Relaxed structures: Fm-3m SrO(100) on P63mc InN(10-10)

3 cells of SrO(100) on 2 of InN(10-10), with [011] along [1-210]; the film is strained by +4.8% and −2.8% in the plane and −0.5% along its normal. The learned potential PET-MAD placed the film on the substrate, for up to three pairs of terminations. DFT then relaxed up to 6 Å on each side of the interface, with the rest of the substrate held and the rest of the film rigid, and the same atoms of each slab alone.

The interface (32 In, 32 N, 21 O and 21 Sr atoms), relaxed in r2SCAN+rVV10:
106
Lattice="3.5404 0 0 0 11.4461 0 0 0 53.76" pbc="T T F"
N 1.769 3.538 6.829
N 1.769 9.261 6.829
In 1.768 5.551 7.118
In 1.768 11.274 7.118
N 3.539 0.724 7.844
In 0 2.881 7.76
N 3.539 6.447 7.844
In 0 8.604 7.76
N 3.54 3.559 9.877
In 3.539 5.714 9.945
N 3.54 9.282 9.877
In 3.539 11.437 9.945
N 1.769 0.715 10.905
In 1.77 2.888 10.895
N 1.769 6.438 10.905
In 1.77 8.611 10.895
In 1.77 0.011 12.95
N 1.77 3.566 12.95
In 1.77 5.734 12.95
N 1.77 9.289 12.95
N 0 0.705 13.972
In 0 2.872 13.972
N 0 6.428 13.972
In 0 8.595 13.972
In 0 0.011 16.016
N 0 3.566 16.016
In 0 5.734 16.016
N 0 9.289 16.016
N 1.77 0.705 17.038
In 1.77 2.872 17.038
N 1.77 6.428 17.038
In 1.77 8.595 17.038
In 1.77 0.011 19.082
N 1.77 3.566 19.082
In 1.77 5.734 19.082
N 1.77 9.289 19.082
N 0 0.705 20.104
In 0 2.872 20.104
N 0 6.428 20.104
In 0 8.595 20.104
In 0 0.011 22.148
N 0 3.566 22.148
In 0 5.734 22.148
N 0 9.289 22.148
N 1.77 0.705 23.171
In 1.77 2.872 23.171
N 1.77 6.428 23.171
In 1.77 8.595 23.171
In 1.772 0.006 25.175
In 1.772 5.719 25.219
N 1.772 9.275 25.218
N 1.772 3.557 25.256
N 0.002 0.779 26.107
In 0.002 8.503 26.201
In 0.002 2.935 26.316
N 0.001 6.346 26.255
In 0.003 11.412 28.051
N 0.004 9.297 28.19
In 0.001 5.797 28.387
N 0.004 3.515 28.517
N 1.773 0.382 29.206
In 1.774 8.761 29.207
In 1.775 2.495 29.317
N 1.772 6.62 29.292
O 1.776 9.32 31.348
Sr 0.006 11.366 31.29
O 1.778 2.154 31.511
Sr 0.008 7.242 31.52
Sr 0.008 3.919 31.762
O 1.779 5.563 32.008
O 0.008 11.359 33.934
Sr 1.778 9.435 34.014
Sr 1.778 1.824 34.094
O 0.008 3.675 34.227
O 0.008 7.598 34.151
Sr 1.778 5.679 34.293
O 1.779 1.824 36.713
Sr 0.008 3.732 36.713
O 1.779 5.64 36.713
Sr 0.008 7.547 36.713
O 1.779 9.455 36.713
Sr 0.008 11.363 36.713
Sr 1.779 1.824 39.275
O 0.008 3.732 39.275
Sr 1.779 5.64 39.275
O 0.008 7.547 39.275
Sr 1.779 9.455 39.275
O 0.008 11.363 39.275
O 1.779 1.824 41.836
Sr 0.008 3.732 41.836
O 1.779 5.64 41.836
Sr 0.008 7.547 41.836
O 1.779 9.455 41.836
Sr 0.008 11.363 41.836
Sr 1.78 1.826 44.399
O 0.006 3.731 44.401
Sr 1.78 5.641 44.399
O 0.006 7.546 44.401
Sr 1.78 9.457 44.399
O 0.006 11.362 44.401
O 1.776 1.818 46.862
Sr 0.007 3.732 46.927
O 1.776 5.633 46.862
Sr 0.007 7.547 46.927
O 1.776 9.449 46.862
Sr 0.007 11.362 46.927

The strained slab of Fm-3m SrO(100) alone (21 O and 21 Sr atoms), relaxed in r2SCAN+rVV10:
42
Lattice="3.5404 0 0 0 11.4461 0 0 0 28.8" pbc="T T F"
O 1.783 1.813 6.815
Sr 0.013 3.724 6.759
O 1.783 5.628 6.815
Sr 0.013 7.539 6.759
O 1.783 9.444 6.815
Sr 0.013 11.354 6.759
Sr 1.784 1.816 9.285
O 0.013 3.723 9.259
Sr 1.784 5.631 9.285
O 0.013 7.539 9.259
Sr 1.784 9.447 9.285
O 0.013 11.354 9.259
O 1.784 1.816 11.838
Sr 0.014 3.724 11.838
O 1.784 5.631 11.838
Sr 0.014 7.539 11.838
O 1.784 9.447 11.838
Sr 0.014 11.354 11.838
Sr 1.784 1.816 14.4
O 0.014 3.724 14.4
Sr 1.784 5.631 14.4
O 0.014 7.539 14.4
Sr 1.784 9.447 14.4
O 0.014 11.354 14.4
O 1.784 1.816 16.962
Sr 0.014 3.724 16.962
O 1.784 5.631 16.962
Sr 0.014 7.539 16.962
O 1.784 9.447 16.962
Sr 0.014 11.354 16.962
Sr 1.786 1.818 19.524
O 0.012 3.723 19.527
Sr 1.786 5.633 19.524
O 0.012 7.538 19.527
Sr 1.786 9.448 19.524
O 0.012 11.354 19.527
O 1.781 1.81 21.988
O 1.781 5.625 21.988
O 1.781 9.441 21.988
Sr 0.013 3.723 22.052
Sr 0.013 7.539 22.052
Sr 0.013 11.354 22.052
